Relaxed structures: P4/mmm FePd(001) on Pm-3m ScRh3(100)

2 cells of FePd(001) on 1 of ScRh3(100), with [1-10] along [010]; the film is strained by +1.9% and +1.9% in the plane and −2.1% along its normal. The learned potential PET-MAD placed the film on the substrate, for up to three pairs of terminations. DFT then relaxed up to 6 Å on each side of the interface, with the rest of the substrate held and the rest of the film rigid, and the same atoms of each slab alone.

The interface (8 Fe, 8 Pd, 9 Rh and 3 Sc atoms), relaxed in r2SCAN+rVV10:
28
Lattice="3.8909 0 0 0 3.8909 0 0 0 38.4" pbc="T T F"
Sc 0.003 0.001 7.162
Rh 1.947 1.946 7.188
Rh 1.946 0 9.072
Rh 0 1.946 9.072
Sc 3.889 0.003 11.017
Rh 1.944 1.947 10.999
Rh 1.945 0.003 12.948
Rh 3.89 1.948 12.948
Sc 3.89 0.004 14.882
Rh 1.945 1.949 14.881
Rh 1.945 0.005 16.885
Rh 0 1.951 16.885
Fe 3.89 0.006 18.504
Fe 1.945 1.951 18.514
Pd 1.945 0.006 20.309
Pd 3.89 1.951 20.309
Fe 3.89 0.006 22.136
Fe 1.945 1.952 22.141
Pd 1.944 0.006 23.961
Pd 3.89 1.952 23.961
Fe 3.89 0.006 25.783
Fe 1.944 1.952 25.783
Pd 1.944 0.006 27.605
Pd 3.89 1.952 27.605
Fe 3.89 0.006 29.427
Fe 1.944 1.952 29.427
Pd 1.944 0.006 31.249
Pd 3.89 1.952 31.249

The slab of Pm-3m ScRh3(100) alone (9 Rh and 3 Sc atoms), relaxed in r2SCAN+rVV10:
12
Lattice="3.8909 0 0 0 3.8909 0 0 0 23.04" pbc="T T F"
Sc 0.003 0.001 6.734
Rh 1.947 1.946 6.76
Rh 1.946 0 8.643
Rh 0 1.946 8.643
Sc 3.889 0.003 10.588
Rh 1.944 1.947 10.571
Rh 1.945 0.001 12.509
Rh 3.89 1.947 12.51
Rh 1.945 1.947 14.405
Sc 3.89 0.002 14.459
Rh 1.944 0.001 16.309
Rh 3.89 1.947 16.309

The strained slab of P4/mmm FePd(001) alone (8 Fe and 8 Pd atoms), relaxed in r2SCAN+rVV10:
16
Lattice="3.8909 0 0 0 3.8909 0 0 0 25.92" pbc="T T F"
Fe 3.89 0.004 6.585
Fe 1.944 1.95 6.585
Pd 1.944 0.005 8.384
Pd 3.89 1.95 8.384
Fe 3.89 0.005 10.222
Fe 1.944 1.95 10.222
Pd 1.944 0.005 12.049
Pd 3.89 1.95 12.049
Fe 3.89 0.005 13.871
Fe 1.944 1.95 13.871
Pd 1.944 0.005 15.693
Pd 3.89 1.95 15.693
Fe 3.89 0.005 17.515
Fe 1.944 1.95 17.515
Pd 1.944 0.005 19.336
Pd 3.89 1.95 19.336
